Relaxed crystal structures

Ca2YOsO6 (P21/c), relaxed in r2SCAN:
{"group": "P2_1/n", "cell": {"a": 5.556, "b": 5.78, "c": 7.991, "beta": 90.45}, "sites": [["Ca", "4e", 0.9834, 0.0562, 0.2488], ["Y", "2c", 0, 0.5, 0], ["Os", "2b", 0.5, 0, 0], ["O", "4e", 0.1105, 0.4548, 0.2681], ["O", "4e", 0.6788, 0.283, 0.0623], ["O", "4e", 0.2141, 0.1857, 0.9455]]}

Ca2LuOsO6 (P21/c), relaxed in r2SCAN:
{"group": "P2_1/n", "cell": {"a": 5.523, "b": 5.727, "c": 7.928, "beta": 90.38}, "sites": [["Ca", "4e", 0.9846, 0.0556, 0.2495], ["Lu", "2c", 0, 0.5, 0], ["Os", "2b", 0.5, 0, 0], ["O", "4e", 0.1052, 0.4601, 0.2647], ["O", "4e", 0.6831, 0.2852, 0.0579], ["O", "4e", 0.2125, 0.1891, 0.9471]]}

Sr2LaOsO6 (P21/c), relaxed in r2SCAN:
{"group": "P2_1/n", "cell": {"a": 5.869, "b": 6.018, "c": 8.377, "beta": 90.71}, "sites": [["Sr", "4e", 0.9863, 0.0468, 0.2499], ["La", "2c", 0, 0.5, 0], ["Os", "2b", 0.5, 0, 0], ["O", "4e", 0.0937, 0.4657, 0.2756], ["O", "4e", 0.6793, 0.2692, 0.0542], ["O", "4e", 0.2305, 0.1856, 0.9534]]}

Ca2LaOsO6 (Pc), relaxed in r2SCAN:
{"group": "Pn", "cell": {"a": 5.62, "b": 5.869, "c": 8.091, "beta": 90.14}, "sites": [["La", "2a", 0.985, 0.8047, 0.25], ["Ca", "2a", 0.0171, 0.6914, 0.7557], ["Ca", "2a", -0.0003, 0.2532, 0.0035], ["Os", "2a", 0.4993, 0.7498, 0.0014], ["O", "2a", 0.1134, 0.206, 0.2736], ["O", "2a", 0.8934, 0.2992, 0.7315], ["O", "2a", 0.6725, 0.0305, 0.0662], ["O", "2a", 0.3222, 0.4729, 0.9374], ["O", "2a", 0.214, 0.9305, 0.9499], ["O", "2a", 0.7824, 0.5672, 0.0534]]}

Sr2LaOsO6 (Pc), relaxed in r2SCAN:
{"group": "Pn", "cell": {"a": 5.777, "b": 6.087, "c": 8.337, "beta": 90.16}, "sites": [["La", "2a", 0.985, 0.8083, 0.25], ["Sr", "2a", 0.0182, 0.6971, 0.7585], ["Sr", "2a", 0.0026, 0.2575, 0.0054], ["Os", "2a", 0.5023, 0.7516, 0.0056], ["O", "2a", 0.1066, 0.1914, 0.285], ["O", "2a", 0.8802, 0.3, 0.7255], ["O", "2a", 0.677, 0.0149, 0.0751], ["O", "2a", 0.3465, 0.4754, 0.9348], ["O", "2a", 0.228, 0.9306, 0.9596], ["O", "2a", 0.7845, 0.583, 0.0587]]}

Sr2AcOsO6 (P21/c), relaxed in r2SCAN:
{"group": "P2_1/n", "cell": {"a": 5.909, "b": 6.116, "c": 8.473, "beta": 90.93}, "sites": [["Sr", "4e", 0.9832, 0.0494, 0.2485], ["Ac", "2c", 0, 0.5, 0], ["Os", "2b", 0.5, 0, 0], ["O", "4e", 0.1047, 0.4548, 0.2812], ["O", "4e", 0.6716, 0.2663, 0.0635], ["O", "4e", 0.2313, 0.1799, 0.9502]]}

Sr2LaOsO6 (P21), relaxed in r2SCAN:
{"group": "P2_1", "cell": {"a": 5.772, "b": 6.07, "c": 8.373, "beta": 90.25}, "sites": [["La", "2a", 0.7361, 0.058, -0.0039], ["Sr", "2a", 0.7689, 0.948, 0.5041], ["Sr", "2a", 0.7446, 0.5009, 0.7383], ["Os", "2a", 0.246, -0.0003, 0.7556], ["O", "2a", 0.8653, 0.4483, 0.0196], ["O", "2a", 0.6444, 0.552, 0.4603], ["O", "2a", 0.4181, 0.2698, 0.829], ["O", "2a", 0.0877, 0.726, 0.6943], ["O", "2a", 0.9645, 0.1688, 0.7149], ["O", "2a", 0.5246, 0.8235, 0.8126]]}

Sr2LaOsO6 (P-1), relaxed in r2SCAN:
{"group": "P-1", "cell": {"a": 5.791, "b": 6.077, "c": 8.339, "alpha": 90.82, "beta": 90.3, "gamma": 89.88}, "sites": [["La", "2i", 0.9806, 0.0576, 0.2484], ["Sr", "2i", 0.5152, 0.5534, 0.2561], ["Sr", "1c", 0, 0.5, 0], ["Sr", "1f", 0.5, 0, 0.5], ["Os", "1d", 0.5, 0, 0], ["Os", "1g", 0, 0.5, 0.5], ["O", "2i", 0.1063, 0.4396, 0.279], ["O", "2i", 0.3777, 0.9534, 0.2188], ["O", "2i", 0.6763, 0.2607, 0.0743], ["O", "2i", 0.8407, 0.7765, 0.4331], ["O", "2i", 0.2207, 0.1723, 0.9483], ["O", "2i", 0.2723, 0.6799, 0.55]]}
